Relaxed surfaces of Pr4RuAg (F-43m)

Miller indices refer to the conventional cell with roughly a = 13.9 Å. A slab's termination, or an adsorbate's site, needn't be the most stable one. Unless it was free, the lattice is the bulk crystal's, which may come from another functional.

A (331) slab (16 Ag, 64 Pr and 16 Ru atoms), relaxed in r2SCAN+rVV10 with the first 37 atoms held:
96
Lattice="9.8252 0 0 4.9126 21.4135 0 0 0 28.1596" pbc="T T F"
Pr 4.913 6.999 12.029
Pr 3.034 11.966 11.982
Pr 6.791 11.966 11.982
Pr 9.825 19.979 12.024
Ag 6.453 20.22 11.967
Ag 13.197 20.22 11.967
Pr 1.879 4.939 12.452
Pr 7.947 4.939 12.452
Pr 7.885 17.113 12.699
Pr 11.765 17.113 12.699
Pr 7.965 8.589 12.797
Pr 11.686 8.589 12.797
Pr 3.052 1.554 13.231
Pr 6.773 1.554 13.231
Pr 4.913 14.983 13.201
Ru 7.621 14.261 13.372
Ru 12.029 14.261 13.372
Ru 9.825 3.265 13.699
Pr 9.825 11.577 14.004
Ag 4.913 18.453 13.966
Ag 4.913 4.222 14.155
Pr 4.913 9.811 14.42
Pr 9.825 0.474 14.628
Ru 9.825 17.801 14.802
Pr 9.825 6.455 15.211
Ag 3.372 6.695 15.155
Ag 6.453 6.695 15.155
Pr 9.825 14.888 15.217
Pr 7.947 19.856 15.17
Pr 11.704 19.856 15.17
Pr 3.034 12.828 15.639
Pr 6.791 12.828 15.639
Pr 1.94 3.589 15.887
Pr 7.885 3.589 15.887
Pr 6.773 16.479 15.985
Pr 12.877 16.479 15.985
Pr 4.913 1.459 16.389
Pr 9.825 14.997 8.052
Ag 9.825 10.075 8.305
Pr 4.913 6.205 8.382
Ru 9.825 1.39 8.801
Pr 1.813 3.885 8.828
Pr 8.012 3.885 8.828
Pr 4.913 12.072 8.818
Pr 4.913 20.14 9.125
Ag 8.269 12.343 9.163
Ag 11.381 12.343 9.163
Pr 8 18.381 9.25
Pr 11.651 18.381 9.25
Pr 2.945 0.618 9.506
Pr 6.881 0.618 9.506
Pr 2.943 9.179 9.478
Pr 6.882 9.179 9.478
Pr 9.825 7.049 9.817
Pr 6.721 15.096 10.086
Pr 12.93 15.096 10.086
Ru 2.76 6.26 10.178
Ru 7.066 6.26 10.178
Ru 9.825 16.69 10.314
Pr 4.913 3.627 10.837
Ag 9.825 10.506 11.024
Ag 4.913 17.666 11.114
Pr 9.825 1.816 11.331
Ru 4.913 9.942 11.444
Pr 9.825 14.013 11.494
Pr 8 9.426 16.529
Pr 11.651 9.426 16.529
Ru 2.25 0.756 16.772
Ru 7.575 0.756 16.772
Ru 4.913 11.457 17.137
Ag 4.913 4.79 17.152
Ag 9.825 11.973 17.254
Pr 9.825 17.621 17.482
Pr 4.913 19.143 17.458
Pr 4.913 8.322 17.562
Ru 9.825 4.288 18.033
Ag 8.295 14.464 18.029
Ag 11.356 14.464 18.029
Pr 4.913 14.532 18.292
Pr 9.825 1.274 18.373
Pr 1.903 6.236 18.507
Pr 7.923 6.236 18.507
Pr 7.988 20.444 18.945
Pr 11.662 20.444 18.945
Pr 2.912 2.815 19.021
Pr 6.913 2.815 19.021
Pr 2.964 11.588 19.238
Pr 6.862 11.588 19.238
Ru 2.644 8.793 19.307
Ru 7.181 8.793 19.307
Pr 9.825 9.428 19.937
Ag 9.825 12.998 19.886
Ru 9.825 18.19 20.055
Pr 7.798 16.557 20.175
Pr 11.853 16.557 20.175
Pr 4.913 8.422 20.927

A (531) slab (20 Ag, 80 Pr and 20 Ru atoms), relaxed in r2SCAN+rVV10 with the first 47 atoms held:
120
Lattice="17.0177 0 0 -2.8363 16.7797 0 0 0 27.2698" pbc="T T F"
Pr 3.91 5.325 11.532
Pr 9.593 9.575 11.546
Pr 15.933 3.793 11.891
Pr 7.913 12.844 11.886
Pr 7.435 16.337 11.852
Ag 1.947 16.686 11.88
Ru -1.564 9.656 12.077
Pr 1.085 10.589 12.098
Pr 14.181 7.014 12.32
Ru 6.945 10.099 12.318
Pr 7.424 4.808 12.444
Pr 0.688 6.959 12.422
Ag 11.345 12.522 12.477
Ru 0 1.291 12.56
Ag 7.451 1.259 12.617
Pr 13.494 1.191 12.742
Pr 4.553 14.547 12.814
Pr 14.849 12.239 12.996
Pr 10.678 6.458 13.342
Pr 3.91 8.593 13.312
Pr 13.061 15.455 13.308
Ag 4.783 2.612 13.353
Ru 3.127 12.035 13.372
Pr 10.271 2.826 13.631
Pr 12.419 9.639 13.881
Pr 1.085 13.889 13.894
Pr 2.24 0.379 14.235
Pr 1.762 3.872 14.201
Ag 13.292 4.221 14.229
Pr 7.424 8.108 14.24
Ru 6.945 13.971 14.426
Pr 9.593 14.904 14.447
Pr 5.673 11.329 14.669
Ru -1.564 14.414 14.667
Ag 5.673 0.057 14.826
Pr -1.085 9.123 14.792
Pr 9.197 11.274 14.771
Ru 8.509 5.605 14.908
Ag 15.96 5.574 14.965
Pr 4.985 5.506 15.091
Pr 15.898 2.082 15.162
Pr 6.34 16.554 15.345
Pr 7.389 2.99 15.656
Ag 13.292 6.927 15.702
Pr 2.169 10.773 15.691
Pr 12.419 12.908 15.66
Ru 11.636 16.35 15.721
Pr 12.381 12.063 7.625
Pr 2.177 1.968 7.726
Pr 5.109 5.676 7.857
Ag 11.537 4.159 8.167
Ru 14.134 10.346 8.153
Pr 14.892 3.723 8.355
Ag 4.539 9.138 8.468
Pr 13.019 7.224 8.612
Pr 8.206 14.46 8.746
Pr 7.384 10.952 8.955
Ru 3.46 3.776 9.124
Pr 1.143 5.358 9.091
Ag 1.945 10.594 9.13
Pr 12.304 1.136 9.295
Pr -1.202 12.096 9.302
Pr 4.927 16.05 9.333
Pr -0.727 8.574 9.511
Pr 9.372 6.338 9.564
Ru 6.655 4.874 9.885
Ru 15.384 5.8 9.918
Ag 10.335 12.359 9.859
Pr 15.995 0.411 10.018
Pr 5.607 2.23 10.04
Pr 9.075 2.737 9.954
Ru 5.865 13.768 10.068
Ag 2.74 8.073 10.31
Pr 2.296 13.693 10.361
Ag 13.06 13.722 10.439
Pr 6.3 7.852 10.648
Pr 12.941 10.254 10.591
Pr 12.358 4.405 10.968
Ru 11.61 7.532 11.039
Pr 4.604 11.195 10.972
Ag 10.435 15.161 11.053
Pr -1.032 15.346 11.132
Pr 2.161 2.184 11.153
Pr 1.77 7.157 16.007
Pr 12.374 1.395 16.316
Pr 3.889 14.068 16.265
Pr 10.946 4.776 16.371
Ag 4.892 8.464 16.432
Pr 3.738 2.49 16.543
Pr 10.139 8.179 16.492
Pr -1.127 12.186 16.64
Pr 0.627 15.555 16.971
Pr 14.22 15.552 17.032
Ru 1.036 1.464 17.102
Ag 14.164 4.34 17.106
Ag 7.366 9.945 17.063
Pr 7.353 13.43 17.14
Pr 13.272 9.629 17.335
Ru 9.885 2.262 17.455
Pr 7.429 6.296 17.585
Ru 0.624 9.838 17.593
Pr 0.407 4.245 17.724
Ag 4.707 11.279 17.668
Ru 5.789 3.682 17.868
Pr 10.619 15.047 17.994
Pr 6.271 0.548 18.124
Pr 10.168 11.219 18.328
Pr 15.356 1.374 18.441
Pr -1.092 7.709 18.546
Ag 13.062 12.707 18.546
Ru 1.356 6.732 18.641
Pr 3.822 5.285 18.843
Ru 10.032 5.319 18.844
Pr 1.582 12.295 18.812
Pr 9.976 0.053 18.875
Pr 2.946 8.946 18.942
Pr 2.345 1.318 19.425
Pr 11.852 3.291 19.384
Pr 11.834 7.061 19.36
Pr 8.02 3.332 19.495
